Relaxed point defects in Ta3W5 (Im-3m)

Each is one defect in a periodic cell, named by the atoms that it adds and removes. Nearby atoms may have rearranged, and its site needn't be the most stable one. Unless it was free, the lattice is the bulk crystal's, which may come from another functional.

One interstitial O atom (OTa24W40), relaxed in r2SCAN with the lattice free:
65
Lattice="6.4689 6.4241 -6.4241 6.4689 6.4241 6.424 6.4689 -6.424 -6.4241" pbc="T T T"
W 11.321 1.604 -8.045
Ta 9.705 -0.014 -6.45
Ta 9.705 3.219 -6.447
Ta 12.942 3.206 -6.441
W 12.985 6.401 -6.418
Ta 16.174 6.412 -6.429
W 19.363 6.401 -6.418
W 8.072 -4.816 -4.843
W 8.095 -1.614 -4.841
W 4.873 1.607 -4.822
W 8.102 1.603 -4.846
W 11.308 1.603 -4.846
W 14.537 1.607 -4.822
W 8.093 4.822 -4.839
W 11.317 4.822 -4.839
W 14.567 4.809 -4.826
Ta 6.516 -0.029 -3.255
Ta 12.895 -0.029 -3.255
W 16.174 3.245 -3.262
Ta 6.471 -3.218 -3.224
Ta 3.236 0.012 -3.215
Ta 9.705 -0.015 -3.241
Ta 6.512 3.229 -3.246
W 9.705 3.22 -3.237
Ta 12.898 3.229 -3.246
Ta 6.469 6.424 -3.223
Ta 9.705 6.43 -3.236
Ta 12.942 6.424 -3.223
Ta 16.174 6.421 -3.218
W 4.869 -1.599 -1.625
W 8.103 -1.62 -1.622
O 3.236 1.6 -1.617
W 5.179 1.581 -1.598
W 8.131 1.607 -1.625
W 11.28 1.607 -1.625
W 14.231 1.581 -1.598
W 4.873 4.804 -1.624
W 8.102 4.829 -1.621
W 11.308 4.829 -1.621
W 14.537 4.804 -1.624
W 8.09 8.028 -1.621
W 11.321 8.028 -1.621
W 14.559 8.028 -1.621
Ta 3.236 -0.004 -0.013
Ta 3.236 3.197 -0.029
Ta 6.516 3.237 0.011
Ta 9.705 3.224 -0.003
Ta 12.895 3.237 0.011
W 6.471 6.425 -0.018
Ta 9.705 6.433 -0.003
W 12.94 6.425 -0.018
Ta 9.705 9.624 -0.015
Ta 12.938 9.63 -0.017
W 4.869 1.608 1.581
W 8.103 1.605 1.603
W 11.307 1.605 1.603
W 4.847 4.81 1.583
W 8.095 4.824 1.597
W 11.316 4.824 1.597
W 11.312 11.233 1.598
W 3.236 3.201 3.184
Ta 6.471 3.206 3.2
W 9.705 3.223 3.205
W 4.838 4.804 4.802
W 8.072 4.826 4.799

One interstitial B atom (BTa24W40), relaxed in r2SCAN with the lattice free:
65
Lattice="6.4193 6.4193 -6.4882 6.4193 6.4193 6.4882 6.4193 -6.4193 6.4882" pbc="T T T"
W 6.421 6.419 -6.422
Ta 6.421 6.419 -3.315
W 4.781 4.779 -1.69
W 8.061 4.779 -1.69
W 8.061 8.058 -1.69
W 1.642 1.64 -1.565
W 11.2 1.64 -1.565
W 11.2 11.197 -1.565
W 6.421 6.419 -0.427
Ta 3.231 -0.001 0.014
Ta 9.612 -0.001 0.014
Ta 3.218 3.215 -0.001
Ta 6.421 3.222 -0.022
Ta 9.625 3.215 -0.001
Ta 12.84 3.228 0.014
Ta 9.617 6.419 -0.022
Ta 9.625 9.622 -0.001
Ta 12.84 9.609 0.014
W 1.623 1.62 1.617
W 4.828 1.62 1.617
W 8.014 1.62 1.617
W 11.22 1.62 1.617
W 11.219 4.826 1.617
W 4.854 4.852 1.632
W 7.988 4.852 1.632
B 6.421 6.419 1.57
W 7.988 7.985 1.632
W 11.219 8.012 1.617
W 11.22 11.217 1.617
Ta 3.23 -0.001 3.219
Ta 6.421 -0.001 3.236
Ta 9.612 -0.001 3.219
W 3.217 3.215 3.238
W 9.625 3.215 3.238
Ta 12.84 3.227 3.219
Ta 12.84 6.419 3.236
W 9.625 9.623 3.238
Ta 12.84 9.61 3.219
Ta 6.421 -3.22 3.262
Ta 6.421 3.219 3.262
Ta 9.621 6.419 3.262
Ta 16.06 6.419 3.262
Ta 6.421 6.419 3.623
W 11.201 1.639 4.798
W 4.82 -1.602 4.862
W 8.023 -1.602 4.862
W 4.82 1.601 4.862
W 8.023 1.601 4.862
W 8.062 4.778 4.923
W 11.239 4.817 4.862
W 14.442 4.817 4.862
W 11.239 8.02 4.862
W 14.442 8.02 4.862
W 6.421 -0.001 6.486
Ta 9.644 -0.001 6.466
Ta 9.637 3.203 6.487
Ta 12.84 3.196 6.466
W 12.84 6.419 6.486
W 8.042 -1.594 8.105
W 8.042 1.592 8.105
W 11.274 1.566 8.12
W 8.042 4.798 8.105
W 11.248 4.798 8.105
W 14.433 4.798 8.105
W 9.636 3.203 9.726

One interstitial C atom (CTa24W40), relaxed in r2SCAN with the lattice free:
65
Lattice="6.4205 6.4205 -6.4724 6.4205 6.4205 6.4724 6.4261 -6.4261 6.4724" pbc="T T T"
W 8.017 4.815 -4.841
Ta 9.655 6.379 -3.194
W 8.017 4.791 -1.611
W 11.243 8.018 -1.61
Ta 3.173 0.019 -0.009
Ta 6.4 3.192 -0.009
Ta 9.636 3.19 -0.009
Ta 9.635 6.4 -0.009
W 4.801 1.593 1.628
W 8.019 1.595 1.606
W 11.238 1.594 1.632
W 8.017 4.791 1.593
W 11.234 4.799 1.606
W 14.437 4.798 1.628
W 11.243 8.018 1.592
W 14.454 1.605 1.926
Ta 6.418 -0.005 3.227
Ta 9.623 -0.008 3.227
Ta 6.415 3.199 3.228
W 9.62 3.197 3.227
Ta 9.655 6.379 3.176
Ta 12.838 6.415 3.227
Ta 16.043 6.413 3.228
Ta 12.836 9.62 3.227
W 16.041 9.618 3.227
Ta 12.809 -0.041 3.279
Ta 12.803 3.232 3.279
W 16.076 3.226 3.278
W 4.814 -1.621 4.849
W 8.017 -1.622 4.826
W 8.018 1.596 4.849
W 8.017 4.815 4.823
W 11.223 4.811 4.849
W 11.222 8.014 4.826
W 14.44 8.015 4.849
W 11.224 -1.625 4.85
W 11.214 1.594 4.862
W 14.439 1.59 4.888
W 14.441 4.82 4.862
W 6.438 -6.412 6.464
C 8.001 -4.848 6.464
Ta 9.599 -3.251 6.464
Ta 6.443 -3.25 6.464
W 6.423 -0.021 6.464
Ta 9.616 -0.023 6.464
W 12.826 -0.024 6.464
Ta 6.422 3.215 6.464
Ta 9.613 3.213 6.464
Ta 12.823 3.211 6.464
Ta 16.059 3.21 6.464
W 12.823 6.42 6.464
Ta 16.059 6.419 6.464
W 14.439 1.59 8.039
W 11.224 -1.625 8.077
W 8.018 1.596 8.078
W 11.214 1.594 8.065
W 11.223 4.811 8.078
W 14.441 4.82 8.065
W 17.658 4.808 8.079
Ta 12.809 -0.041 9.648
Ta 12.803 3.232 9.649
W 16.076 3.226 9.649
W 14.454 1.605 11.001
W 11.237 -1.612 11.321
W 11.238 1.594 11.295

One interstitial N atom (NTa24W40), relaxed in r2SCAN with the lattice free:
65
Lattice="6.4214 6.4214 -6.4685 6.4214 6.4214 6.4685 6.4241 -6.4241 6.4685" pbc="T T T"
W 8.017 4.818 -4.838
Ta 9.652 6.384 -3.197
W 8.018 4.794 -1.611
W 11.243 8.019 -1.61
Ta 3.171 0.021 -0.009
Ta 6.401 3.194 -0.009
Ta 9.637 3.192 -0.009
Ta 9.635 6.401 -0.009
W 4.799 1.594 1.626
W 8.019 1.597 1.606
W 11.239 1.596 1.631
W 8.018 4.794 1.594
W 11.235 4.801 1.603
W 14.437 4.799 1.626
W 11.243 8.019 1.593
W 14.457 1.612 1.912
Ta 6.417 -0.005 3.225
Ta 9.622 -0.006 3.224
Ta 6.416 3.201 3.227
W 9.621 3.2 3.225
Ta 9.652 6.384 3.179
Ta 12.838 6.417 3.225
Ta 16.044 6.416 3.227
Ta 12.837 9.622 3.224
W 16.042 9.621 3.225
Ta 12.812 -0.033 3.271
Ta 12.805 3.231 3.272
W 16.072 3.226 3.272
W 4.814 -1.621 4.847
W 8.016 -1.622 4.825
W 11.223 -1.622 4.848
W 8.018 1.597 4.845
W 8.017 4.818 4.82
W 11.222 4.814 4.847
W 11.22 8.016 4.825
W 14.44 8.018 4.845
W 11.215 1.597 4.857
W 14.438 1.593 4.881
W 14.44 4.821 4.858
N 8.003 -4.842 6.46
Ta 6.442 -3.251 6.46
Ta 9.605 -3.24 6.46
W 6.421 -0.021 6.46
Ta 9.615 -0.02 6.46
W 12.826 -0.02 6.46
Ta 6.422 3.213 6.46
Ta 9.613 3.216 6.46
Ta 12.822 3.214 6.46
Ta 16.058 3.213 6.46
W 12.821 6.421 6.46
Ta 16.056 6.422 6.46
W 14.438 1.593 8.038
W 11.223 -1.622 8.071
W 8.018 1.597 8.074
W 11.215 1.597 8.062
W 11.222 4.814 8.072
W 14.44 4.821 8.061
W 17.658 4.813 8.071
Ta 12.812 -0.033 9.649
Ta 12.805 3.231 9.648
W 16.072 3.226 9.647
W 14.457 1.612 11.008
W 11.237 -1.609 11.317
W 11.239 1.596 11.289
W 12.842 -0.003 12.928

One interstitial F atom (FTa24W40), relaxed in r2SCAN with the lattice free:
65
Lattice="6.47 6.4399 -6.4399 6.4701 6.425 6.4251 6.47 -6.425 -6.4251" pbc="T T T"
Ta 12.942 3.213 -9.656
Ta 9.707 0.015 -9.649
W 9.707 3.222 -9.647
W 11.337 4.825 -8.053
W 14.573 4.815 -8.056
W 11.324 1.606 -8.049
Ta 9.707 -0.012 -6.453
Ta 9.707 -3.191 -6.414
Ta 9.707 3.207 -6.448
Ta 12.945 3.208 -6.45
Ta 9.707 6.344 -6.361
W 12.979 6.417 -6.434
Ta 16.177 6.427 -6.445
W 19.375 6.417 -6.434
W 8.096 -1.617 -4.836
W 4.863 1.614 -4.817
W 8.102 1.599 -4.847
W 11.312 1.599 -4.847
W 14.551 1.614 -4.817
W 8.087 4.814 -4.831
W 11.326 4.814 -4.831
W 14.569 4.821 -4.839
W 8.077 8.035 -4.842
W 11.337 8.035 -4.842
W 14.573 8.039 -4.832
W 17.781 8.039 -4.832
Ta 6.513 -0.027 -3.25
Ta 12.9 -0.027 -3.25
W 16.177 3.294 -3.311
Ta 9.707 -0.02 -3.238
Ta 6.52 3.231 -3.249
W 9.707 3.212 -3.229
Ta 12.894 3.231 -3.249
Ta 6.469 6.432 -3.226
Ta 9.707 6.431 -3.224
Ta 12.945 6.432 -3.226
W 9.707 9.63 -3.239
Ta 12.942 9.639 -3.231
W 5.208 1.605 -1.622
W 8.14 1.606 -1.623
W 11.273 1.606 -1.623
W 14.206 1.605 -1.622
W 4.863 4.8 -1.631
W 8.102 4.83 -1.616
W 11.312 4.83 -1.616
W 14.551 4.8 -1.631
W 8.09 8.031 -1.623
W 11.324 8.031 -1.623
W 14.56 8.031 -1.624
W 11.311 11.24 -1.631
W 14.547 11.25 -1.628
F 3.237 1.407 -1.424
Ta 6.514 3.233 0.01
Ta 9.707 3.22 0.003
Ta 12.9 3.233 0.01
W 6.472 6.426 -0.018
Ta 9.707 6.435 -0.005
W 12.942 6.426 -0.018
Ta 9.707 9.631 -0.033
Ta 12.939 9.633 -0.024
W 4.848 4.808 1.589
W 8.096 4.819 1.6
W 11.318 4.819 1.6
W 11.315 11.246 1.586
Ta 9.707 6.396 3.174
